Relaxed structures from a DFT study of CH3Br adsorbed on Al-terminated Al3Ti(110)

They can include metastable forms and reference structures, such as a clean host or a free molecule. Learned potentials proposed many of the starting structures, and made any amorphous part.

A slab (Al66BrCH3Ti18), relaxed in rev-vdW-DF2 with the first 48 atoms held:
89
Lattice="10.842 0 0 -2.7105 12.9145 0 0 0 25" pbc="T T F"
Al 1.355 2.152 6
Al 4.066 2.152 6
Al 6.776 2.152 6
Al 9.487 2.152 6
Al -1.355 6.457 6
Al 1.355 6.457 6
Al 4.066 6.457 6
Al 6.776 6.457 6
Al -1.355 10.762 6
Al 1.355 10.762 6
Al 4.066 10.762 6
Al 6.776 10.762 6
Al 0 0 7.355
Ti 2.711 0 7.355
Al 5.421 0 7.355
Ti 8.132 0 7.355
Ti 0 4.305 7.355
Al 2.71 4.305 7.355
Ti 5.421 4.305 7.355
Al 8.132 4.305 7.355
Al 0 8.61 7.355
Ti 2.711 8.61 7.355
Al 5.421 8.61 7.355
Ti 8.131 8.61 7.355
Al 1.355 2.152 8.71
Al 4.066 2.152 8.71
Al 6.776 2.152 8.71
Al 9.487 2.152 8.71
Al -1.355 6.457 8.71
Al 1.355 6.457 8.71
Al 4.066 6.457 8.71
Al 6.776 6.457 8.71
Al -1.355 10.762 8.71
Al 1.355 10.762 8.71
Al 4.066 10.762 8.71
Al 6.776 10.762 8.71
Ti 0 0 10.066
Al 2.711 0 10.066
Ti 5.421 0 10.066
Al 8.132 0 10.066
Al 0 4.305 10.066
Ti 2.71 4.305 10.066
Al 5.421 4.305 10.066
Ti 8.132 4.305 10.066
Ti 0 8.61 10.066
Al 2.711 8.61 10.066
Ti 5.421 8.61 10.066
Al 8.131 8.61 10.066
Al 1.354 2.152 11.408
Al 4.067 2.152 11.408
Al 6.777 2.153 11.409
Al 9.487 2.153 11.41
Al -1.355 6.457 11.402
Al 1.357 6.456 11.397
Al 4.066 6.457 11.407
Al 6.775 6.458 11.398
Al -1.356 10.761 11.411
Al 1.355 10.762 11.409
Al 4.065 10.763 11.408
Al 6.777 10.762 11.409
Ti 8.132 0.002 12.785
Ti 0.004 4.311 12.78
Ti 5.422 4.305 12.781
Ti 2.71 8.612 12.779
Ti 8.13 8.602 12.783
Ti 0.001 12.912 12.784
Al 5.422 0.001 12.961
Al 2.714 4.3 12.957
Al 8.136 4.316 12.972
Al -0.003 8.604 12.975
Al 5.418 8.616 12.956
Al -2.71 12.913 12.963
Al 1.369 6.456 14.033
Al 6.764 6.468 14.04
Al 1.355 2.153 14.058
Al 4.067 2.153 14.063
Al 6.778 2.153 14.062
Al 9.49 2.154 14.061
Al -1.353 6.454 14.096
Al 4.066 6.458 14.059
Al -1.358 10.758 14.065
Al 1.355 10.764 14.061
Al 4.066 10.763 14.062
Al 6.779 10.758 14.061
H 0.116 4.436 16.438
Br 9.356 6.291 16.964
C -0.175 4.882 17.397
H 0.666 5.367 17.897
H -0.686 4.165 18.044

A slab (Al66BrCH3Ti18), relaxed in rev-vdW-DF2 with the first 48 atoms held:
89
Lattice="10.842 0 0 -2.7105 12.9145 0 0 0 25" pbc="T T F"
Al 1.355 2.152 6
Al 4.066 2.152 6
Al 6.776 2.152 6
Al 9.487 2.152 6
Al -1.355 6.457 6
Al 1.355 6.457 6
Al 4.066 6.457 6
Al 6.776 6.457 6
Al -1.355 10.762 6
Al 1.355 10.762 6
Al 4.066 10.762 6
Al 6.776 10.762 6
Al 0 0 7.355
Ti 2.711 0 7.355
Al 5.421 0 7.355
Ti 8.132 0 7.355
Ti 0 4.305 7.355
Al 2.71 4.305 7.355
Ti 5.421 4.305 7.355
Al 8.132 4.305 7.355
Al 0 8.61 7.355
Ti 2.711 8.61 7.355
Al 5.421 8.61 7.355
Ti 8.131 8.61 7.355
Al 1.355 2.152 8.71
Al 4.066 2.152 8.71
Al 6.776 2.152 8.71
Al 9.487 2.152 8.71
Al -1.355 6.457 8.71
Al 1.355 6.457 8.71
Al 4.066 6.457 8.71
Al 6.776 6.457 8.71
Al -1.355 10.762 8.71
Al 1.355 10.762 8.71
Al 4.066 10.762 8.71
Al 6.776 10.762 8.71
Ti 0 0 10.066
Al 2.711 0 10.066
Ti 5.421 0 10.066
Al 8.132 0 10.066
Al 0 4.305 10.066
Ti 2.71 4.305 10.066
Al 5.421 4.305 10.066
Ti 8.132 4.305 10.066
Ti 0 8.61 10.066
Al 2.711 8.61 10.066
Ti 5.421 8.61 10.066
Al 8.131 8.61 10.066
Al 1.356 2.153 11.408
Al 4.065 2.151 11.41
Al 6.775 2.152 11.409
Al 9.485 2.153 11.408
Al -1.355 6.457 11.409
Al 1.356 6.458 11.411
Al 4.065 6.458 11.409
Al 6.777 6.456 11.408
Al -1.357 10.763 11.397
Al 1.355 10.763 11.402
Al 4.067 10.761 11.397
Al 6.776 10.762 11.407
Ti 8.13 -0.001 12.781
Ti -0.001 4.307 12.784
Ti 5.42 4.303 12.785
Ti 2.712 8.617 12.783
Ti 8.132 8.608 12.779
Ti -0.004 12.909 12.78
Al 10.838 0.005 12.957
Al 2.71 4.306 12.963
Al 8.131 4.304 12.961
Al 0.003 8.616 12.975
Al 5.424 8.604 12.956
Al 2.706 12.903 12.972
Al -1.369 10.763 14.033
Al 4.077 10.751 14.04
Al 1.355 2.152 14.058
Al 4.062 2.151 14.061
Al 6.774 2.152 14.063
Al 9.486 2.152 14.063
Al -1.355 6.455 14.061
Al 1.358 6.461 14.065
Al 4.063 6.461 14.061
Al 6.776 6.457 14.062
Al 1.352 10.766 14.096
Al 6.776 10.762 14.059
H -0.141 12.764 16.439
Br 1.49 10.934 16.966
C 0.186 12.35 17.401
H -0.634 11.876 17.946
H 3.425 0.175 18.007

A slab (Al66BrCH3Ti18), relaxed in rev-vdW-DF2 with the first 48 atoms held:
89
Lattice="10.842 0 0 -2.7105 12.9145 0 0 0 25" pbc="T T F"
Al 1.355 2.152 6
Al 4.066 2.152 6
Al 6.776 2.152 6
Al 9.487 2.152 6
Al -1.355 6.457 6
Al 1.355 6.457 6
Al 4.066 6.457 6
Al 6.776 6.457 6
Al -1.355 10.762 6
Al 1.355 10.762 6
Al 4.066 10.762 6
Al 6.776 10.762 6
Al 0 0 7.355
Ti 2.711 0 7.355
Al 5.421 0 7.355
Ti 8.132 0 7.355
Ti 0 4.305 7.355
Al 2.71 4.305 7.355
Ti 5.421 4.305 7.355
Al 8.132 4.305 7.355
Al 0 8.61 7.355
Ti 2.711 8.61 7.355
Al 5.421 8.61 7.355
Ti 8.131 8.61 7.355
Al 1.355 2.152 8.71
Al 4.066 2.152 8.71
Al 6.776 2.152 8.71
Al 9.487 2.152 8.71
Al -1.355 6.457 8.71
Al 1.355 6.457 8.71
Al 4.066 6.457 8.71
Al 6.776 6.457 8.71
Al -1.355 10.762 8.71
Al 1.355 10.762 8.71
Al 4.066 10.762 8.71
Al 6.776 10.762 8.71
Ti 0 0 10.066
Al 2.711 0 10.066
Ti 5.421 0 10.066
Al 8.132 0 10.066
Al 0 4.305 10.066
Ti 2.71 4.305 10.066
Al 5.421 4.305 10.066
Ti 8.132 4.305 10.066
Ti 0 8.61 10.066
Al 2.711 8.61 10.066
Ti 5.421 8.61 10.066
Al 8.131 8.61 10.066
Al 1.357 2.154 11.397
Al 4.066 2.152 11.407
Al 6.775 2.151 11.397
Al 9.487 2.153 11.402
Al -1.355 6.456 11.41
Al 1.355 6.457 11.409
Al 4.067 6.458 11.408
Al 6.777 6.457 11.41
Al -1.356 10.762 11.409
Al 1.354 10.761 11.407
Al 4.066 10.763 11.409
Al 6.776 10.763 11.41
Ti 8.129 0.008 12.783
Ti 0.004 4.299 12.78
Ti 5.422 4.304 12.781
Ti 2.711 8.61 12.784
Ti 8.132 8.609 12.785
Ti 0 12.913 12.779
Al 10.839 0.006 12.976
Al 2.714 4.31 12.957
Al 8.135 4.293 12.972
Al 0.001 8.608 12.961
Al 5.421 8.611 12.964
Al 2.707 12.908 12.955
Al 6.764 2.142 14.039
Al 1.368 2.153 14.033
Al 4.065 2.152 14.059
Al 9.49 2.156 14.097
Al -1.353 6.455 14.06
Al 1.355 6.456 14.06
Al 4.067 6.457 14.062
Al 6.778 6.457 14.063
Al -1.356 10.759 14.062
Al 1.355 10.762 14.061
Al 4.068 10.766 14.062
Al 6.774 10.766 14.064
H 0.175 4.118 16.467
Br 9.334 2.326 16.959
C -0.162 3.693 17.42
H 0.644 3.183 17.953
H -0.667 4.435 18.044

A slab (Al66BrCH3Ti18), relaxed in rev-vdW-DF2 with the first 48 atoms held:
89
Lattice="10.842 0 0 -2.7105 12.9145 0 0 0 25" pbc="T T F"
Al 1.355 2.152 6
Al 4.066 2.152 6
Al 6.776 2.152 6
Al 9.487 2.152 6
Al -1.355 6.457 6
Al 1.355 6.457 6
Al 4.066 6.457 6
Al 6.776 6.457 6
Al -1.355 10.762 6
Al 1.355 10.762 6
Al 4.066 10.762 6
Al 6.776 10.762 6
Al 0 0 7.355
Ti 2.711 0 7.355
Al 5.421 0 7.355
Ti 8.132 0 7.355
Ti 0 4.305 7.355
Al 2.71 4.305 7.355
Ti 5.421 4.305 7.355
Al 8.132 4.305 7.355
Al 0 8.61 7.355
Ti 2.711 8.61 7.355
Al 5.421 8.61 7.355
Ti 8.131 8.61 7.355
Al 1.355 2.152 8.71
Al 4.066 2.152 8.71
Al 6.776 2.152 8.71
Al 9.487 2.152 8.71
Al -1.355 6.457 8.71
Al 1.355 6.457 8.71
Al 4.066 6.457 8.71
Al 6.776 6.457 8.71
Al -1.355 10.762 8.71
Al 1.355 10.762 8.71
Al 4.066 10.762 8.71
Al 6.776 10.762 8.71
Ti 0 0 10.066
Al 2.711 0 10.066
Ti 5.421 0 10.066
Al 8.132 0 10.066
Al 0 4.305 10.066
Ti 2.71 4.305 10.066
Al 5.421 4.305 10.066
Ti 8.132 4.305 10.066
Ti 0 8.61 10.066
Al 2.711 8.61 10.066
Ti 5.421 8.61 10.066
Al 8.131 8.61 10.066
Al 1.356 2.151 11.409
Al 4.065 2.152 11.409
Al 6.777 2.153 11.408
Al 9.487 2.152 11.41
Al -1.356 6.458 11.41
Al 1.355 6.457 11.409
Al 4.065 6.456 11.407
Al 6.777 6.458 11.409
Al -1.355 10.763 11.403
Al 1.357 10.763 11.396
Al 4.066 10.762 11.407
Al 6.776 10.761 11.397
Ti 8.133 -0.001 12.781
Ti 0.001 4.304 12.785
Ti 5.422 4.306 12.784
Ti 2.711 8.608 12.778
Ti 8.13 8.617 12.783
Ti 0.005 12.909 12.78
Al 5.425 0.005 12.957
Al 2.712 4.304 12.961
Al 8.132 4.306 12.964
Al -0.003 8.616 12.976
Al 5.418 8.603 12.955
Al -2.706 12.902 12.972
Al 1.369 10.763 14.032
Al 6.765 10.752 14.04
Al 1.358 2.151 14.059
Al 4.066 2.151 14.059
Al 6.778 2.152 14.063
Al 9.488 2.153 14.063
Al -1.357 6.461 14.064
Al 1.355 6.455 14.062
Al 4.066 6.457 14.061
Al 6.779 6.462 14.062
Al -1.351 10.766 14.098
Al 4.066 10.762 14.059
H 0.148 12.77 16.447
Br -1.494 10.949 16.965
C -0.164 12.338 17.405
H 0.661 11.841 17.922
H 2.04 0.155 18.04

A slab (Al66BrCH3Ti18), relaxed in rev-vdW-DF2 with the first 48 atoms held:
89
Lattice="10.842 0 0 -2.7105 12.9145 0 0 0 25" pbc="T T F"
Al 1.355 2.152 6
Al 4.066 2.152 6
Al 6.776 2.152 6
Al 9.487 2.152 6
Al -1.355 6.457 6
Al 1.355 6.457 6
Al 4.066 6.457 6
Al 6.776 6.457 6
Al -1.355 10.762 6
Al 1.355 10.762 6
Al 4.066 10.762 6
Al 6.776 10.762 6
Al 0 0 7.355
Ti 2.711 0 7.355
Al 5.421 0 7.355
Ti 8.132 0 7.355
Ti 0 4.305 7.355
Al 2.71 4.305 7.355
Ti 5.421 4.305 7.355
Al 8.132 4.305 7.355
Al 0 8.61 7.355
Ti 2.711 8.61 7.355
Al 5.421 8.61 7.355
Ti 8.131 8.61 7.355
Al 1.355 2.152 8.71
Al 4.066 2.152 8.71
Al 6.776 2.152 8.71
Al 9.487 2.152 8.71
Al -1.355 6.457 8.71
Al 1.355 6.457 8.71
Al 4.066 6.457 8.71
Al 6.776 6.457 8.71
Al -1.355 10.762 8.71
Al 1.355 10.762 8.71
Al 4.066 10.762 8.71
Al 6.776 10.762 8.71
Ti 0 0 10.066
Al 2.711 0 10.066
Ti 5.421 0 10.066
Al 8.132 0 10.066
Al 0 4.305 10.066
Ti 2.71 4.305 10.066
Al 5.421 4.305 10.066
Ti 8.132 4.305 10.066
Ti 0 8.61 10.066
Al 2.711 8.61 10.066
Ti 5.421 8.61 10.066
Al 8.131 8.61 10.066
Al 1.354 2.151 11.396
Al 4.066 2.152 11.402
Al 6.777 2.154 11.397
Al 9.486 2.153 11.407
Al -1.355 6.458 11.407
Al 1.356 6.457 11.409
Al 4.066 6.456 11.41
Al 6.776 6.457 11.409
Al -1.355 10.762 11.409
Al 1.355 10.764 11.409
Al 4.065 10.762 11.41
Al 6.775 10.761 11.408
Ti 2.706 0.006 12.78
Ti 8.13 0.001 12.781
Ti 0 4.307 12.779
Ti 5.423 4.298 12.783
Ti 2.71 8.61 12.785
Ti 8.131 8.609 12.784
Al 5.417 0.012 12.973
Al 2.713 4.299 12.976
Al 8.134 4.311 12.955
Al -0.001 8.611 12.961
Al 5.42 8.608 12.964
Al 8.127 12.909 12.957
Al 1.341 2.152 14.031
Al 6.787 2.163 14.039
Al 4.062 2.149 14.098
Al 9.486 2.153 14.059
Al -1.355 6.458 14.061
Al 1.355 6.46 14.062
Al 4.067 6.453 14.064
Al 6.774 6.453 14.062
Al -1.356 10.763 14.059
Al 1.353 10.764 14.06
Al 4.064 10.762 14.063
Al 6.774 10.762 14.062
H 2.563 0.158 16.441
Br 4.186 1.996 16.965
C 2.862 0.599 17.399
H 2.028 1.093 17.904
H 0.657 12.79 18.044
